Relaxed structures: Fd-3m Si(110) on C2/c Y2SiO5(20-1)

6 cells of Si(110) on 2 of Y2SiO5(20-1), with [1-1-2] along [010]; the film is strained by +0.8% and −5.0% in the plane and +1.2% along its normal. The learned potential PET-MAD placed the film on the substrate, for up to three pairs of terminations. DFT then relaxed up to 6 Å on each side of the interface, with the rest of the substrate held and the rest of the film rigid, and the same atoms of each slab alone.

The interface (H12O120Si168Y48), relaxed in r2SCAN+rVV10:
348
Lattice="6.704 0 0 0 17.875 0 0 0 60.48" pbc="T T F"
O 3.131 0.918 7.845
O 6.483 9.856 7.845
O 0.349 5.807 8.397
O 3.701 14.744 8.397
Y 4.958 5.235 8.784
O 4.934 7.508 8.802
Y 1.606 14.173 8.784
O 1.582 16.445 8.802
O 3.585 3.387 8.879
O 0.233 12.325 8.879
Si 2.755 1.951 8.997
Y 0.362 7.988 8.973
Si 6.107 10.889 8.997
Y 3.714 16.925 8.973
O 2.525 8.719 9.22
O 5.877 17.656 9.22
O 1.224 2.347 9.47
O 4.576 11.284 9.47
O 3.182 6.132 9.816
Si 3.66 7.705 9.793
O 6.534 15.07 9.816
Si 0.308 16.643 9.793
Y 5.622 1.935 9.864
Y 2.27 10.873 9.864
Y 1.448 4.76 9.952
Y 4.8 13.697 9.952
O 3.427 1.187 10.328
O 5.942 4.146 10.333
O 0.075 10.125 10.328
O 2.59 13.084 10.333
O 0.807 6.858 10.95
O 4.159 15.795 10.95
O 4.192 8.215 11.236
O 0.84 17.152 11.236
O 6.092 1.834 11.898
O 2.74 10.772 11.898
Y 1.714 1.258 12.042
Y 5.066 10.195 12.042
O 1.453 3.858 12.223
O 4.805 12.796 12.223
Si 0.591 7.222 12.503
Si 3.943 16.159 12.503
Y 5.89 4.036 12.569
Y 2.538 12.974 12.569
O 3.839 4.965 12.67
O 0.487 13.903 12.67
O 6.633 8.68 12.779
O 3.281 17.618 12.779
O 3.361 2.421 13.126
O 0.009 11.358 13.126
O 6.266 6.15 13.156
Y 4.201 7.116 13.244
O 2.914 15.087 13.156
Y 0.849 16.053 13.244
Si 2.741 3.924 13.259
Si 6.093 12.862 13.259
O 1.938 7.293 13.454
O 5.29 16.231 13.454
Y 5.062 0.92 13.646
Y 1.71 9.857 13.646
O 0.649 0.375 13.854
O 4.001 9.313 13.854
O 5.722 2.968 14.519
O 2.37 11.906 14.519
O 2.37 4.363 14.767
O 5.722 13.301 14.767
O 4.001 6.956 15.432
O 0.649 15.894 15.432
Y 1.71 6.412 15.64
Y 5.062 15.349 15.64
O 5.29 0.038 15.832
O 1.938 8.976 15.832
Y 0.849 0.216 16.042
Si 6.093 3.407 16.027
Y 4.201 9.153 16.042
Si 2.741 12.345 16.027
O 2.914 1.182 16.13
O 6.266 10.119 16.13
O 0.009 4.911 16.16
O 3.361 13.848 16.16
O 0.438 2.356 16.695
O 6.695 7.564 16.665
O 3.79 11.293 16.695
O 3.344 16.502 16.665
Si 3.963 0.131 16.798
Y 2.503 3.322 16.784
Si 0.611 9.068 16.798
Y 5.855 12.259 16.784
O 4.766 3.5 16.994
O 1.414 12.437 16.994
Y 4.994 6.064 17.186
Y 1.642 15.001 17.186
O 2.703 5.519 17.394
O 6.055 14.457 17.394
O 4.334 8.112 18.058
O 0.982 17.049 18.058
O 4.334 0.57 18.306
O 0.982 9.507 18.306
O 2.703 3.162 18.971
O 6.055 12.1 18.971
Y 4.994 2.618 19.179
Y 1.642 11.555 19.179
O 4.766 5.182 19.371
O 1.414 14.119 19.371
Y 2.503 5.36 19.581
Si 3.963 8.551 19.566
Y 5.855 14.297 19.581
Si 0.611 17.488 19.566
O 6.695 1.117 19.7
O 0.438 6.325 19.669
O 3.344 10.054 19.7
O 3.79 15.263 19.669
O 0.009 3.771 20.204
O 2.914 7.5 20.235
O 3.361 12.708 20.204
O 6.266 16.437 20.235
Si 6.093 5.274 20.338
Y 0.849 8.466 20.323
Si 2.741 14.212 20.338
Y 4.201 17.403 20.323
O 5.29 8.643 20.533
O 1.938 17.581 20.533
Y 1.71 2.27 20.725
Y 5.062 11.207 20.725
O 4.001 1.725 20.933
O 0.649 10.663 20.933
O 2.37 4.318 21.598
O 5.722 13.255 21.598
O 5.722 5.713 21.845
O 2.37 14.651 21.845
O 0.649 8.306 22.51
O 4.001 17.244 22.51
Y 5.062 7.761 22.718
Y 1.71 16.699 22.718
O 1.938 1.388 22.91
O 5.29 10.326 22.91
Y 4.197 1.579 23.119
Si 2.772 4.778 23.085
Y 0.849 10.521 23.107
Si 6.109 13.7 23.098
O 3.358 6.289 23.199
O 2.915 11.481 23.211
O 0.01 15.207 23.204
O 6.278 2.51 23.295
O 3.818 3.744 23.786
O 3.36 8.924 23.779
O 0.458 12.663 23.787
O 0.047 17.834 23.833
Si 0.651 1.469 23.947
Y 5.907 4.666 23.883
Si 3.968 10.436 23.883
Y 2.523 13.637 23.902
O 1.452 4.851 24.057
O 4.784 13.78 24.064
Y 1.646 7.427 24.244
Y 4.995 16.354 24.226
O 6.045 6.84 24.494
O 2.677 15.805 24.522
O 0.881 9.422 25.043
O 4.27 0.493 25.055
O 1.069 1.931 25.44
O 4.33 10.91 25.382
O 6.289 4.515 26.097
O 2.902 13.495 26.111
Y 1.811 3.98 26.18
Y 5.061 12.906 26.238
O 4.88 15.504 26.348
O 1.525 6.485 26.413
Si 4.063 0.99 26.578
Si 0.649 9.87 26.579
O 3.395 2.482 26.708
Y 5.893 6.703 26.669
Y 2.604 15.678 26.747
O 3.849 7.726 26.85
O 6.592 11.316 26.76
O 0.249 14.069 26.879
O 3.657 5.169 27.043
O 0.532 16.647 27.021
O 5.515 1.292 27.251
O 6.35 8.793 27.259
O 2.087 10.189 27.25
Si 6.189 15.45 27.321
O 3.045 17.822 27.311
Si 2.854 6.567 27.37
Y 4.287 9.832 27.401
Y 0.965 0.893 27.55
Y 1.705 12.404 27.591
Y 5.192 3.496 27.683
O 0.886 3.126 28.339
O 4.099 12.03 28.28
O 5.546 15.261 28.79
O 2.402 6.662 28.902
Si 6.011 6.308 29.84
Si 1.545 3.553 29.882
Si 1.872 14.823 29.879
Si 3.819 11.754 29.975
Si 6.431 0.056 30.127
Si 3.789 2.915 30.072
Si 1.584 5.863 30.123
Si 3.801 9.42 30.152
Si 6.372 15.613 30.226
Si 1.638 12.523 30.322
Si 5.881 8.526 30.48
Si 4.275 0.767 30.583
Si 0.527 2.893 31.949
Si 5.035 12.493 31.888
Si 2.856 15.398 31.937
Si 4.958 3.457 32.047
Si 5.021 5.788 31.951
Si 5.111 14.789 32.018
Si 2.773 6.438 32.06
Si 2.785 8.735 32.104
Si 0.585 9.458 32.06
Si 0.518 11.749 32.135
Si 2.85 17.684 32.114
Si 0.664 0.615 32.154
Si 1.642 3.536 33.948
Si 6.123 6.473 33.942
Si 3.931 11.798 33.904
Si 1.732 14.751 33.933
Si 3.967 0.548 34.031
Si 3.88 2.84 34.011
Si 1.666 5.814 34.01
Si 6.135 8.767 33.998
Si 3.916 9.496 33.995
Si 1.686 12.455 34.018
Si 6.189 15.429 33.991
Si 6.19 17.728 34.01
Si 0.567 0.54 35.928
Si 0.569 2.83 35.928
Si 5.036 3.519 35.928
Si 5.039 5.81 35.928
Si 2.801 6.499 35.928
Si 2.804 8.789 35.928
Si 0.567 9.478 35.928
Si 0.569 11.768 35.928
Si 5.036 12.457 35.928
Si 5.039 14.747 35.928
Si 2.801 15.436 35.928
Si 2.804 17.726 35.928
Si 3.919 0.54 37.872
Si 3.921 2.83 37.871
Si 1.684 3.519 37.872
Si 1.687 5.81 37.871
Si 6.153 6.499 37.872
Si 6.156 8.789 37.871
Si 3.919 9.478 37.872
Si 3.921 11.768 37.871
Si 1.684 12.457 37.872
Si 1.687 14.747 37.871
Si 6.153 15.436 37.872
Si 6.156 17.726 37.871
Si 0.567 0.54 39.816
Si 0.569 2.83 39.815
Si 5.036 3.519 39.816
Si 5.039 5.81 39.815
Si 2.801 6.499 39.816
Si 2.804 8.789 39.815
Si 0.567 9.478 39.816
Si 0.569 11.768 39.815
Si 5.036 12.457 39.816
Si 5.039 14.747 39.815
Si 2.801 15.436 39.816
Si 2.804 17.726 39.815
Si 3.919 0.54 41.76
Si 3.921 2.83 41.759
Si 1.684 3.519 41.76
Si 1.687 5.81 41.759
Si 6.153 6.499 41.76
Si 6.156 8.789 41.759
Si 3.919 9.478 41.76
Si 3.921 11.768 41.759
Si 1.684 12.457 41.76
Si 1.687 14.747 41.759
Si 6.153 15.436 41.76
Si 6.156 17.726 41.759
Si 0.567 0.54 43.703
Si 0.569 2.83 43.703
Si 5.036 3.519 43.703
Si 5.039 5.81 43.703
Si 2.801 6.499 43.703
Si 2.804 8.789 43.703
Si 0.567 9.478 43.703
Si 0.569 11.768 43.703
Si 5.036 12.457 43.703
Si 5.039 14.747 43.703
Si 2.801 15.436 43.703
Si 2.804 17.726 43.703
Si 3.919 0.54 45.647
Si 3.921 2.83 45.646
Si 1.684 3.519 45.647
Si 1.687 5.81 45.646
Si 6.153 6.499 45.647
Si 6.156 8.789 45.646
Si 3.919 9.478 45.647
Si 3.921 11.768 45.646
Si 1.684 12.457 45.647
Si 1.687 14.747 45.646
Si 6.153 15.436 45.647
Si 6.156 17.726 45.646
Si 0.569 0.537 47.583
Si 0.568 2.827 47.583
Si 5.038 3.516 47.583
Si 5.038 5.806 47.583
Si 2.804 6.495 47.583
Si 2.803 8.785 47.583
Si 0.569 9.475 47.583
Si 0.568 11.764 47.583
Si 5.038 12.454 47.583
Si 5.038 14.743 47.583
Si 2.804 15.433 47.583
Si 2.803 17.723 47.583
Si 3.919 0.532 49.521
Si 3.922 2.828 49.52
Si 1.685 3.511 49.521
Si 1.688 5.807 49.52
Si 6.154 6.491 49.521
Si 6.157 8.786 49.52
Si 3.919 9.47 49.521
Si 3.922 11.765 49.52
Si 1.685 12.449 49.521
Si 1.688 14.744 49.52
Si 6.154 15.428 49.521
Si 6.157 17.723 49.52
Si 0.579 0.53 51.45
Si 0.56 2.826 51.451
Si 5.048 3.509 51.45
Si 5.029 5.805 51.451
Si 2.813 6.489 51.45
Si 2.795 8.784 51.451
Si 0.579 9.468 51.45
Si 0.56 11.763 51.451
Si 5.048 12.447 51.45
Si 5.029 14.742 51.451
Si 2.813 15.426 51.45
Si 2.795 17.721 51.451
H 3.494 0.409 52.644
H 4.349 2.941 52.641
H 1.259 3.388 52.644
H 2.115 5.92 52.641
H 5.729 6.367 52.644
H 6.584 8.899 52.641
H 3.494 9.347 52.644
H 4.349 11.878 52.641
H 1.259 12.326 52.644
H 2.115 14.857 52.641
H 5.729 15.305 52.644
H 6.584 17.836 52.641

The strained slab of Fd-3m Si(110) alone (H12Si144), relaxed in r2SCAN+rVV10:
156
Lattice="6.704 0 0 0 17.875 0 0 0 36" pbc="T T F"
Si 3.835 0.221 6.58
Si 1.6 3.2 6.58
Si 6.069 6.179 6.58
Si 3.834 9.158 6.58
Si 1.6 12.138 6.58
Si 6.069 15.117 6.58
Si 3.638 2.367 7.367
Si 1.403 5.346 7.367
Si 5.872 8.325 7.367
Si 3.637 11.304 7.367
Si 1.403 14.284 7.367
Si 5.872 17.263 7.367
Si 0.564 2.891 8.729
Si 5.033 5.87 8.729
Si 2.799 8.85 8.729
Si 0.564 11.829 8.729
Si 5.033 14.808 8.729
Si 2.799 17.787 8.729
Si 0.554 0.556 8.823
Si 5.023 3.535 8.823
Si 2.789 6.514 8.823
Si 0.554 9.493 8.823
Si 5.023 12.473 8.823
Si 2.788 15.452 8.823
Si 3.897 0.523 10.734
Si 1.662 3.502 10.734
Si 6.132 6.481 10.734
Si 3.897 9.46 10.734
Si 1.662 12.44 10.734
Si 6.132 15.419 10.734
Si 3.909 2.832 10.773
Si 1.675 5.811 10.773
Si 6.144 8.79 10.773
Si 3.909 11.769 10.773
Si 1.674 14.748 10.773
Si 6.144 17.728 10.773
Si 0.563 0.54 12.707
Si 0.565 2.83 12.706
Si 5.032 3.519 12.707
Si 5.035 5.809 12.706
Si 2.798 6.498 12.707
Si 2.8 8.788 12.706
Si 0.563 9.477 12.707
Si 0.565 11.767 12.706
Si 5.032 12.456 12.707
Si 5.035 14.746 12.706
Si 2.798 15.435 12.707
Si 2.8 17.725 12.706
Si 3.915 0.54 14.651
Si 3.917 2.83 14.65
Si 1.68 3.519 14.651
Si 1.683 5.809 14.65
Si 6.149 6.498 14.651
Si 6.152 8.788 14.65
Si 3.915 9.477 14.651
Si 3.917 11.767 14.65
Si 1.68 12.456 14.651
Si 1.683 14.746 14.65
Si 6.149 15.435 14.651
Si 6.152 17.725 14.65
Si 0.563 0.54 16.594
Si 0.565 2.83 16.594
Si 5.032 3.519 16.594
Si 5.035 5.809 16.594
Si 2.798 6.498 16.594
Si 2.8 8.788 16.594
Si 0.563 9.477 16.594
Si 0.565 11.767 16.594
Si 5.032 12.456 16.594
Si 5.035 14.746 16.594
Si 2.798 15.435 16.594
Si 2.8 17.725 16.594
Si 3.915 0.54 18.538
Si 3.917 2.83 18.538
Si 1.68 3.519 18.538
Si 1.683 5.809 18.538
Si 6.149 6.498 18.538
Si 6.152 8.788 18.538
Si 3.915 9.477 18.538
Si 3.917 11.767 18.538
Si 1.68 12.456 18.538
Si 1.683 14.746 18.538
Si 6.149 15.435 18.538
Si 6.152 17.725 18.538
Si 0.563 0.54 20.482
Si 0.565 2.83 20.481
Si 5.032 3.519 20.482
Si 5.035 5.809 20.481
Si 2.798 6.498 20.482
Si 2.8 8.788 20.481
Si 0.563 9.477 20.482
Si 0.565 11.767 20.481
Si 5.032 12.456 20.482
Si 5.035 14.746 20.481
Si 2.798 15.435 20.482
Si 2.8 17.725 20.481
Si 3.915 0.54 22.425
Si 3.917 2.83 22.425
Si 1.68 3.519 22.425
Si 1.683 5.809 22.425
Si 6.149 6.498 22.425
Si 6.152 8.788 22.425
Si 3.915 9.477 22.425
Si 3.917 11.767 22.425
Si 1.68 12.456 22.425
Si 1.683 14.746 22.425
Si 6.149 15.435 22.425
Si 6.152 17.725 22.425
Si 0.565 0.536 24.362
Si 0.565 2.826 24.361
Si 5.034 3.516 24.362
Si 5.034 5.805 24.361
Si 2.8 6.495 24.362
Si 2.799 8.784 24.361
Si 0.565 9.474 24.362
Si 0.565 11.764 24.361
Si 5.034 12.453 24.362
Si 5.034 14.743 24.361
Si 2.8 15.432 24.362
Si 2.799 17.722 24.361
Si 3.915 0.532 26.299
Si 3.918 2.827 26.299
Si 1.681 3.511 26.299
Si 1.684 5.806 26.299
Si 6.15 6.49 26.299
Si 6.153 8.785 26.299
Si 3.915 9.469 26.299
Si 3.918 11.764 26.299
Si 1.681 12.448 26.299
Si 1.684 14.743 26.299
Si 6.15 15.427 26.299
Si 6.153 17.723 26.299
Si 0.575 0.529 28.229
Si 0.556 2.825 28.229
Si 5.044 3.509 28.229
Si 5.026 5.804 28.229
Si 2.81 6.488 28.229
Si 2.791 8.783 28.229
Si 0.575 9.467 28.229
Si 0.556 11.762 28.229
Si 5.044 12.446 28.229
Si 5.026 14.742 28.229
Si 2.81 15.425 28.229
Si 2.791 17.721 28.229
H 3.49 0.408 29.423
H 4.345 2.94 29.42
H 1.255 3.388 29.423
H 2.111 5.919 29.42
H 5.725 6.367 29.423
H 6.58 8.898 29.42
H 3.49 9.346 29.423
H 4.345 11.877 29.42
H 1.255 12.325 29.423
H 2.111 14.857 29.42
H 5.725 15.304 29.423
H 6.58 17.836 29.42
